Relaxed structures from a DFT study of SiH3 adsorbed on TiN(111), with a full layer of NH in the places of the next N

They can include metastable forms and reference structures, such as a clean host or a free molecule. Learned potentials proposed many of the starting structures, and made any amorphous part.

A slab (H15N48O12SiTi48), relaxed in r2SCAN+rVV10 with the first 48 atoms held:
124
Lattice="10.3475 0 0 -5.1737 8.9612 0 0 0 27" pbc="T T F"
O 1.725 0 5
O 6.898 0 5
O -0.862 1.494 5
O 4.311 1.494 5
O 1.725 2.987 5
O 6.898 2.987 5
O -0.862 4.481 5
O 4.311 4.481 5
O -3.449 5.974 5
O 1.725 5.974 5
O -0.862 7.468 5
O 4.311 7.468 5
Ti 3.449 0 5.95
Ti 8.623 0 5.95
Ti 0.862 1.494 5.95
Ti 6.036 1.494 5.95
Ti -1.725 2.987 5.95
Ti 3.449 2.987 5.95
Ti 0.862 4.481 5.95
Ti 6.036 4.481 5.95
Ti -1.725 5.974 5.95
Ti 3.449 5.974 5.95
Ti -4.311 7.468 5.95
Ti 0.862 7.468 5.95
N 0 0 7.17
N 5.174 0 7.17
N 2.587 1.494 7.17
N 7.761 1.494 7.17
N 0 2.987 7.17
N 5.174 2.987 7.17
N -2.587 4.481 7.17
N 2.587 4.481 7.17
N 0 5.974 7.17
N 5.174 5.974 7.17
N -2.587 7.468 7.17
N 2.587 7.468 7.17
Ti 1.725 0 8.389
Ti 6.898 0 8.389
Ti -0.862 1.494 8.389
Ti 4.311 1.494 8.389
Ti 1.725 2.987 8.389
Ti 6.898 2.987 8.389
Ti -0.862 4.481 8.389
Ti 4.311 4.481 8.389
Ti -3.449 5.974 8.389
Ti 1.725 5.974 8.389
Ti -0.862 7.468 8.389
Ti 4.311 7.468 8.389
N 3.456 -0.001 9.61
N 8.623 0 9.615
N 0.862 1.491 9.614
N 6.04 1.495 9.612
N -1.729 2.992 9.613
N 3.452 2.986 9.61
N 0.861 4.479 9.611
N 6.034 4.485 9.612
N -1.727 5.977 9.611
N 3.446 5.969 9.613
N 0.864 7.466 9.611
N 6.034 7.469 9.614
Ti 10.345 0.001 10.846
Ti 2.594 1.486 10.835
Ti 7.769 1.499 10.846
Ti -0.01 2.985 10.836
Ti 5.176 2.989 10.83
Ti -2.593 4.492 10.842
Ti 2.58 4.463 10.843
Ti -0.002 5.971 10.828
Ti 5.165 5.983 10.846
Ti -2.59 7.48 10.845
Ti 2.594 7.462 10.845
Ti 0.016 8.96 10.839
N 1.731 2.985 12.045
N 1.722 5.968 12.05
N -0.864 7.466 12.048
N 1.726 -0.001 12.057
N -0.859 1.486 12.067
N 4.314 1.496 12.051
N 6.899 2.989 12.054
N -0.862 4.477 12.053
N 4.313 4.482 12.054
N -3.456 5.989 12.059
N 4.312 7.473 12.068
N 1.724 8.959 12.052
Ti 0.932 1.546 13.208
Ti 3.451 0.007 13.288
Ti 6.036 1.498 13.281
Ti -1.719 2.983 13.289
Ti 3.47 3.001 13.292
Ti 0.865 4.488 13.279
Ti 6.045 4.482 13.278
Ti -1.721 5.972 13.283
Ti 3.452 5.979 13.29
Ti -4.292 7.449 13.267
Ti 0.846 7.463 13.277
Ti 3.387 8.938 13.263
N -2.583 7.469 14.346
N 2.559 7.458 14.349
N 2.593 1.498 14.356
N 7.755 1.49 14.361
N 0.003 2.957 14.37
N 5.18 2.995 14.364
N -2.584 4.479 14.358
N 2.587 4.481 14.362
N -0.003 5.966 14.36
N 5.176 5.995 14.369
N -0.002 8.96 14.355
N 10.272 0.01 14.626
H -0.249 1.02 14.811
H 2.573 1.506 15.371
H 7.715 1.489 15.375
H 5.184 2.963 15.378
H 0.061 3.081 15.376
H 2.578 4.477 15.376
H 7.764 4.464 15.373
H 5.19 5.813 15.367
H -0.003 5.966 15.375
H -2.562 7.439 15.359
H 2.528 7.434 15.362
H -0.006 8.952 15.37
Si 5.137 8.449 16.28
H 4.134 7.415 16.642
H -3.895 7.941 16.752
H -0.344 0.687 17.119

A slab (H15N48O12SiTi48), relaxed in rev-vdW-DF2 with the first 48 atoms held:
124
Lattice="10.362 0 0 -5.181 8.9737 0 0 0 27.0378" pbc="T T F"
O 1.727 0 5.007
O 6.908 0 5.007
O -0.863 1.496 5.007
O 4.317 1.496 5.007
O 1.727 2.991 5.007
O 6.908 2.991 5.007
O -0.863 4.487 5.007
O 4.317 4.487 5.007
O -3.454 5.982 5.007
O 1.727 5.982 5.007
O -0.863 7.479 5.007
O 4.317 7.479 5.007
Ti 3.454 0 5.958
Ti 8.635 0 5.958
Ti 0.863 1.496 5.958
Ti 6.045 1.496 5.958
Ti -1.727 2.991 5.958
Ti 3.454 2.991 5.958
Ti 0.863 4.487 5.958
Ti 6.045 4.487 5.958
Ti -1.727 5.982 5.958
Ti 3.454 5.982 5.958
Ti -4.317 7.479 5.958
Ti 0.863 7.479 5.958
N 0 0 7.18
N 5.181 0 7.18
N 2.591 1.496 7.18
N 7.772 1.496 7.18
N 0 2.991 7.18
N 5.181 2.991 7.18
N -2.591 4.487 7.18
N 2.591 4.487 7.18
N 0 5.982 7.18
N 5.181 5.982 7.18
N -2.591 7.479 7.18
N 2.591 7.479 7.18
Ti 1.727 0 8.401
Ti 6.908 0 8.401
Ti -0.863 1.496 8.401
Ti 4.317 1.496 8.401
Ti 1.727 2.991 8.401
Ti 6.908 2.991 8.401
Ti -0.863 4.487 8.401
Ti 4.317 4.487 8.401
Ti -3.454 5.982 8.401
Ti 1.727 5.982 8.401
Ti -0.863 7.479 8.401
Ti 4.317 7.479 8.401
N 3.46 -0.001 9.623
N 8.635 0 9.628
N 0.863 1.494 9.627
N 6.048 1.497 9.625
N -1.731 2.996 9.627
N 3.457 2.99 9.623
N 0.862 4.486 9.624
N 6.043 4.491 9.626
N -1.729 5.986 9.625
N 3.451 5.978 9.626
N 0.865 7.477 9.624
N 6.042 7.48 9.627
Ti 2.599 1.488 10.85
Ti 5.183 2.994 10.846
Ti -0.002 5.98 10.844
Ti -0.002 0.002 10.863
Ti 5.196 0 10.854
Ti 7.78 1.502 10.861
Ti -0.011 2.99 10.852
Ti -2.596 4.499 10.857
Ti 2.585 4.471 10.858
Ti 5.172 5.992 10.861
Ti -2.593 7.491 10.86
Ti 2.597 7.473 10.859
N 1.728 0 12.073
N -0.859 1.488 12.085
N 4.32 1.498 12.066
N 1.733 2.989 12.061
N 6.909 2.994 12.069
N -0.864 4.484 12.069
N 4.319 4.489 12.068
N -3.461 5.999 12.076
N 1.725 5.977 12.066
N -0.866 7.477 12.064
N 4.318 7.484 12.084
N 1.726 8.972 12.068
Ti 0.934 1.548 13.228
Ti 3.455 0.006 13.301
Ti 6.042 1.499 13.294
Ti -1.722 2.986 13.303
Ti 3.475 3.006 13.305
Ti 0.867 4.495 13.292
Ti 6.054 4.486 13.291
Ti -1.724 5.978 13.297
Ti 3.456 5.987 13.302
Ti -4.3 7.459 13.289
Ti 0.845 7.473 13.292
Ti 3.391 8.95 13.283
N 2.597 1.501 14.382
N 7.765 1.492 14.386
N 0.003 2.961 14.396
N 5.188 2.999 14.389
N -2.588 4.484 14.384
N 2.592 4.489 14.387
N -0.003 5.974 14.386
N 5.184 6.002 14.392
N -2.588 7.479 14.372
N 2.563 7.469 14.375
N -0.003 8.973 14.381
N 10.285 0.011 14.649
H -0.256 1.034 14.825
H 2.586 1.516 15.406
H 7.718 1.495 15.41
H 5.194 2.97 15.413
H 0.063 3.095 15.411
H 2.583 4.486 15.411
H 7.775 4.47 15.408
H 5.194 5.821 15.4
H -0.002 5.976 15.41
H 2.531 7.441 15.398
H -2.564 7.451 15.395
H -0.006 8.967 15.405
Si 5.148 8.472 16.318
H 4.168 7.402 16.673
H -3.874 8.006 16.796
H -0.384 0.7 17.15

A slab (H15N48O12SiTi48), relaxed in vdW-DF2 with the first 48 atoms held:
124
Lattice="10.6041 0 0 -5.3021 9.1834 0 0 0 27.6696" pbc="T T F"
O 1.768 0 5.124
O 7.069 0 5.124
O -0.883 1.531 5.124
O 4.418 1.531 5.124
O 1.768 3.061 5.124
O 7.069 3.061 5.124
O -0.883 4.592 5.124
O 4.418 4.592 5.124
O -3.535 6.122 5.124
O 1.768 6.122 5.124
O -0.883 7.653 5.124
O 4.418 7.653 5.124
Ti 3.534 0 6.098
Ti 8.837 0 6.098
Ti 0.883 1.531 6.098
Ti 6.186 1.531 6.098
Ti -1.768 3.061 6.098
Ti 3.534 3.061 6.098
Ti 0.883 4.592 6.098
Ti 6.186 4.592 6.098
Ti -1.768 6.122 6.098
Ti 3.534 6.122 6.098
Ti -4.418 7.653 6.098
Ti 0.883 7.653 6.098
N 0 0 7.348
N 5.302 0 7.348
N 2.651 1.531 7.348
N 7.953 1.531 7.348
N 0 3.061 7.348
N 5.302 3.061 7.348
N -2.651 4.592 7.348
N 2.651 4.592 7.348
N 0 6.122 7.348
N 5.302 6.122 7.348
N -2.651 7.653 7.348
N 2.651 7.653 7.348
Ti 1.768 0 8.597
Ti 7.069 0 8.597
Ti -0.883 1.531 8.597
Ti 4.418 1.531 8.597
Ti 1.768 3.061 8.597
Ti 7.069 3.061 8.597
Ti -0.883 4.592 8.597
Ti 4.418 4.592 8.597
Ti -3.535 6.122 8.597
Ti 1.768 6.122 8.597
Ti -0.883 7.653 8.597
Ti 4.418 7.653 8.597
N 6.19 1.531 9.849
N 3.538 3.06 9.845
N 8.831 3.067 9.849
N 0.881 4.592 9.845
N 6.184 4.596 9.849
N -1.77 6.126 9.848
N 3.531 6.117 9.85
N 0.886 7.651 9.848
N -1.76 9.182 9.846
N 8.837 -0.001 9.853
N 0.882 1.528 9.85
N 6.183 7.655 9.852
Ti 5.32 -0.001 11.108
Ti 10.6 0.002 11.115
Ti 2.665 1.518 11.095
Ti 7.966 1.536 11.118
Ti -0.018 3.063 11.094
Ti 5.303 3.064 11.096
Ti -2.658 4.605 11.111
Ti 2.64 4.569 11.11
Ti -0.001 6.12 11.093
Ti 5.292 6.132 11.115
Ti 2.658 7.647 11.114
Ti -2.656 7.669 11.117
N 4.421 1.532 12.345
N 1.772 3.058 12.334
N 7.071 3.062 12.347
N -0.884 4.588 12.347
N 4.419 4.591 12.346
N 1.763 6.116 12.342
N -0.887 7.652 12.343
N 1.765 0.002 12.356
N -0.877 1.521 12.367
N -3.543 6.139 12.356
N 4.419 7.662 12.369
N 1.771 9.181 12.351
Ti 0.965 1.608 13.508
Ti 3.532 0.009 13.624
Ti 6.187 1.533 13.609
Ti -1.755 3.054 13.623
Ti 3.565 3.077 13.624
Ti 0.883 4.61 13.608
Ti 6.198 4.59 13.605
Ti -1.768 6.121 13.613
Ti 3.536 6.119 13.611
Ti -4.401 7.626 13.603
Ti 0.862 7.648 13.606
Ti 3.467 9.151 13.613
N 2.656 1.537 14.691
N 7.944 1.53 14.7
N 0.007 3.037 14.701
N 5.309 3.067 14.703
N -2.647 4.588 14.696
N 2.651 4.59 14.698
N -0.005 6.114 14.7
N 5.302 6.128 14.7
N 2.615 7.633 14.688
N -2.646 7.654 14.688
N -0.005 9.182 14.693
N 5.195 9.151 15.03
H -0.154 0.986 15.196
H 7.918 1.54 15.719
H 2.634 1.56 15.71
H 5.32 3.045 15.722
H 0.063 3.14 15.714
H 2.639 4.587 15.717
H 7.957 4.58 15.715
H 5.302 5.977 15.708
H -0.008 6.115 15.72
H -2.631 7.641 15.707
H 2.586 7.598 15.705
H -0.003 9.179 15.713
Si 5.227 8.648 16.719
H 4.244 7.592 17.053
H -4.051 8.16 17.178
H 10.197 0.657 17.548

A slab (H15N48O12SiTi48), relaxed in RPBE with the first 48 atoms held:
124
Lattice="10.4686 0 0 -5.2343 9.066 0 0 0 27.3159" pbc="T T F"
O 1.745 0 5.059
O 6.979 0 5.059
O -0.872 1.512 5.059
O 4.361 1.512 5.059
O 1.745 3.022 5.059
O 6.979 3.022 5.059
O -0.872 4.533 5.059
O 4.361 4.533 5.059
O -3.489 6.044 5.059
O 1.745 6.044 5.059
O -0.872 7.555 5.059
O 4.361 7.555 5.059
Ti 3.489 0 6.02
Ti 8.724 0 6.02
Ti 0.872 1.512 6.02
Ti 6.107 1.512 6.02
Ti -1.745 3.022 6.02
Ti 3.489 3.022 6.02
Ti 0.872 4.533 6.02
Ti 6.107 4.533 6.02
Ti -1.745 6.044 6.02
Ti 3.489 6.044 6.02
Ti -4.361 7.555 6.02
Ti 0.872 7.555 6.02
N 0 0 7.254
N 5.234 0 7.254
N 2.617 1.512 7.254
N 7.852 1.512 7.254
N 0 3.022 7.254
N 5.234 3.022 7.254
N -2.617 4.533 7.254
N 2.617 4.533 7.254
N 0 6.044 7.254
N 5.234 6.044 7.254
N -2.617 7.555 7.254
N 2.617 7.555 7.254
Ti 1.745 0 8.487
Ti 6.979 0 8.487
Ti -0.872 1.512 8.487
Ti 4.361 1.512 8.487
Ti 1.745 3.022 8.487
Ti 6.979 3.022 8.487
Ti -0.872 4.533 8.487
Ti 4.361 4.533 8.487
Ti -3.489 6.044 8.487
Ti 1.745 6.044 8.487
Ti -0.872 7.555 8.487
Ti 4.361 7.555 8.487
N 3.496 -0.001 9.722
N 8.725 0 9.728
N 0.871 1.508 9.726
N 6.111 1.512 9.724
N 3.493 3.021 9.721
N 8.719 3.028 9.725
N 0.871 4.532 9.722
N 6.105 4.538 9.725
N -1.747 6.048 9.724
N 3.486 6.039 9.725
N -4.364 7.558 9.727
N 0.875 7.554 9.723
Ti -0.003 0.004 10.978
Ti 5.252 0 10.967
Ti 2.628 1.502 10.96
Ti 7.863 1.517 10.977
Ti -0.013 3.022 10.961
Ti 5.236 3.025 10.957
Ti -2.624 4.547 10.97
Ti 2.61 4.514 10.97
Ti -0.001 6.042 10.955
Ti 5.225 6.055 10.975
Ti -2.621 7.57 10.975
Ti 2.625 7.55 10.974
N 1.744 0.002 12.201
N -0.866 1.503 12.211
N 4.365 1.513 12.188
N 1.75 3.019 12.182
N 6.981 3.024 12.191
N -0.873 4.531 12.191
N 4.364 4.535 12.19
N 1.742 6.039 12.188
N -3.497 6.062 12.201
N -0.875 7.554 12.187
N 4.363 7.564 12.212
N 1.748 9.064 12.195
Ti 3.49 0.008 13.438
Ti 6.105 1.515 13.43
Ti 0.949 1.578 13.356
Ti -1.736 3.017 13.441
Ti 3.515 3.038 13.441
Ti 0.876 4.547 13.428
Ti 6.117 4.531 13.428
Ti -1.741 6.041 13.435
Ti 3.491 6.045 13.435
Ti -4.341 7.527 13.43
Ti 0.854 7.551 13.43
Ti 3.422 9.039 13.433
N 5.229 -0.001 14.519
N 2.626 1.52 14.518
N 7.84 1.511 14.525
N 0.005 2.994 14.533
N 5.241 3.029 14.528
N -2.613 4.529 14.523
N 2.619 4.534 14.524
N -0.004 6.036 14.526
N 5.237 6.056 14.53
N 2.585 7.541 14.515
N -2.613 7.555 14.513
N 5.138 9.061 14.853
H -0.225 1.022 15.011
H 2.611 1.535 15.538
H 7.803 1.519 15.545
H 5.246 3.004 15.549
H 0.063 3.123 15.545
H 2.609 4.529 15.545
H 7.854 4.519 15.543
H 5.239 5.902 15.538
H -0.003 6.038 15.547
H -2.595 7.539 15.533
H 2.566 7.51 15.534
H -0.006 9.061 15.54
Si 5.187 8.567 16.54
H 4.207 7.499 16.915
H -3.944 8.093 17.024
H -0.389 0.702 17.382
